Relaxed structures: R-3 CaSnO3(10-14) on P4mm BaTiO3(110)

1 cell of CaSnO3(10-14) on 2 of BaTiO3(110), with [1-210] along [1-10]; the film is strained by +2.2% and −0.8% in the plane and −0.5% along its normal. The learned potential PET-MAD placed the film on the substrate, for up to three pairs of terminations. DFT then relaxed up to 6 Å on each side of the interface, with the rest of the substrate held and the rest of the film rigid, and the same atoms of each slab alone.

The interface (14 Ba, 14 Ca, 84 O, 14 Sn and 14 Ti atoms), relaxed in r2SCAN+rVV10:
140
Lattice="0 5.6231 0 -8.0758 0 0 0 0 53.76" pbc="T T F"
O -6.103 1.396 6.852
O -2.065 1.396 6.852
Ba -4.04 5.618 7.873
Ba -0.002 5.618 7.873
O -4.111 2.929 8.035
O -0.073 2.929 8.035
Ti -6.017 2.592 8.116
Ti -1.979 2.592 8.116
O -6.12 4.353 9.358
O -2.082 4.353 9.358
O -6.091 1.456 9.522
O -2.053 1.456 9.522
Ti -5.972 5.542 10.829
Ti -1.935 5.542 10.829
O -4.129 5.612 10.826
O -0.091 5.612 10.826
Ba -8.06 2.79 10.872
Ba -4.022 2.79 10.872
O -6.101 1.406 12.254
O -2.063 1.406 12.254
O -6.101 4.217 12.254
O -2.063 4.217 12.254
Ba -8.063 0 13.66
Ba -4.025 0 13.66
Ti -5.989 2.812 13.66
O -4.123 2.812 13.66
Ti -1.951 2.812 13.66
O -0.085 2.812 13.66
O -6.101 1.406 15.066
O -2.063 1.406 15.066
O -6.101 4.217 15.066
O -2.063 4.217 15.066
Ti -5.989 0 16.472
O -4.123 0 16.472
Ti -1.951 0 16.472
O -0.085 0 16.472
Ba -8.063 2.812 16.472
Ba -4.025 2.812 16.472
O -6.101 1.406 17.877
O -2.063 1.406 17.877
O -6.101 4.217 17.877
O -2.063 4.217 17.877
Ba -8.063 0 19.283
Ba -4.025 0 19.283
Ti -5.989 2.812 19.283
O -4.123 2.812 19.283
Ti -1.951 2.812 19.283
O -0.085 2.812 19.283
O -6.104 1.421 20.691
O -2.07 1.428 20.654
O -6.097 4.224 20.713
O -2.069 4.227 20.698
O -4.143 0.028 22.101
Ti -1.944 0.02 22.144
O -0.082 0.012 22.076
Ba -3.981 2.829 22.084
Ba -0.04 2.834 22.091
Ti -5.975 5.584 22.055
O -2.055 1.489 23.424
O -6.13 1.415 23.472
O -6.089 4.299 23.58
O -2.099 4.344 23.557
Ti -5.975 2.676 24.763
O -4.153 2.805 24.838
Ba -8.028 0.048 24.867
O -0.127 3.016 24.93
Ba -3.979 0.02 24.986
Ti -1.951 2.789 25.015
O -1.875 1.262 26.014
O -6.28 1.732 26.281
O -2.468 3.949 26.616
O -7.992 5.155 27.456
Sn -1.797 0.148 27.794
O -3.746 0.954 27.766
Ca -7.581 2.955 27.919
Ca -5.857 0.208 28.064
Sn -3.289 2.893 28.328
O -5.194 3.664 28.467
O -1.433 1.963 28.698
O -2.364 4.551 29.292
O -6.621 1.502 29.662
O -3.685 2.393 30.343
O -7.392 4.122 30.299
Sn -5.577 3.101 30.561
Ca -1.307 3.064 30.814
Ca -3.126 0.272 31.029
Sn -7.024 0.289 31.276
O -5.153 4.935 31.434
O -0.865 0.939 31.567
O -6.053 1.932 32.21
O -2.143 4.259 32.586
O -7.336 5.228 33.244
O -3.045 1.271 33.313
Sn -1.177 0.285 33.545
Ca -5.059 0.272 33.743
Ca -6.829 3.105 34.016
Sn -2.634 3.093 34.215
O -0.767 2.108 34.447
O -4.552 3.771 34.515
O -1.67 4.744 35.173
O -5.836 1.447 35.549
O -2.953 2.416 36.206
O -6.737 4.083 36.276
Sn -4.87 3.097 36.508
Ca -0.676 3.083 36.706
Ca -2.446 0.293 36.979
Sn -6.327 0.281 37.177
O -4.46 4.919 37.41
O -0.169 0.96 37.478
O -5.363 1.932 38.135
O -1.453 4.259 38.511
O -2.354 1.271 39.238
O -6.646 5.228 39.169
Sn -0.487 0.285 39.47
Ca -4.368 0.272 39.669
Ca -6.139 3.105 39.941
Sn -1.944 3.093 40.14
O -0.077 2.108 40.373
O -3.862 3.771 40.44
O -0.98 4.744 41.098
O -5.145 1.447 41.474
O -2.265 2.425 42.118
O -6.032 4.093 42.23
Sn -4.175 3.099 42.44
Ca -8.049 3.085 42.623
Ca -1.731 0.319 42.855
Sn -5.631 0.299 43.127
O -3.761 4.934 43.337
O -7.534 0.972 43.399
O -4.687 1.943 44.074
O -0.798 4.328 44.296
O -1.699 1.327 45.09
O -5.918 5.29 45.183
Sn -7.919 0.325 45.404
Ca -3.523 0.104 45.53
Ca -5.5 3.146 45.82
Sn -1.286 3.192 45.932
O -7.526 2.166 46.191
O -3.239 3.591 46.278
O -0.479 4.786 46.904

The strained slab of R-3 CaSnO3(10-14) alone (14 Ca, 42 O and 14 Sn atoms), relaxed in r2SCAN+rVV10:
70
Lattice="0 5.6231 0 -8.0758 0 0 0 0 33.6" pbc="T T F"
O -2.653 4.214 6.749
O -7.973 5.404 7.377
O -3.673 1.204 7.46
Sn -1.846 0.179 7.722
Ca -5.705 0.231 7.815
Ca -7.682 3.267 8.115
Sn -3.28 3.043 8.245
O -5.281 3.707 8.458
O -1.427 2.04 8.556
O -2.324 4.671 9.352
O -6.514 1.427 9.57
O -3.672 2.402 10.244
O -7.441 4.061 10.308
Sn -5.573 3.072 10.514
Ca -1.392 3.053 10.795
Ca -3.155 0.29 11.028
Sn -7.025 0.273 11.205
O -5.171 4.901 11.408
O -0.856 0.947 11.525
O -6.057 1.927 12.167
O -2.147 4.254 12.543
O -7.34 5.223 13.201
O -3.049 1.266 13.27
Sn -1.181 0.28 13.502
Ca -5.063 0.267 13.7
Ca -6.833 3.1 13.973
Sn -2.638 3.088 14.172
O -0.772 2.103 14.405
O -4.557 3.767 14.472
O -1.674 4.739 15.13
O -5.84 1.442 15.506
O -2.957 2.412 16.163
O -6.742 4.078 16.233
Sn -4.874 3.092 16.465
Ca -0.68 3.078 16.663
Ca -2.45 0.288 16.936
Sn -6.331 0.276 17.134
O -0.174 0.955 17.435
O -4.465 4.915 17.367
O -5.367 1.927 18.092
O -1.457 4.254 18.468
O -6.65 5.223 19.126
O -2.359 1.266 19.195
Sn -0.491 0.28 19.427
Ca -4.373 0.267 19.626
Ca -6.143 3.1 19.898
Sn -1.948 3.088 20.097
O -0.082 2.103 20.33
O -3.866 3.767 20.398
O -0.984 4.739 21.055
O -5.15 1.442 21.431
O -2.269 2.42 22.075
O -6.037 4.088 22.187
Sn -4.179 3.095 22.397
Ca -8.054 3.08 22.58
Ca -1.736 0.314 22.812
Sn -5.635 0.294 23.084
O -3.765 4.929 23.294
O -7.538 0.967 23.356
O -4.691 1.938 24.031
O -0.802 4.323 24.253
O -1.704 1.322 25.047
O -5.923 5.285 25.14
Sn -7.923 0.32 25.361
Ca -3.528 0.1 25.487
Ca -5.505 3.141 25.777
Sn -1.291 3.187 25.889
O -7.531 2.161 26.148
O -3.243 3.586 26.235
O -0.483 4.781 26.861
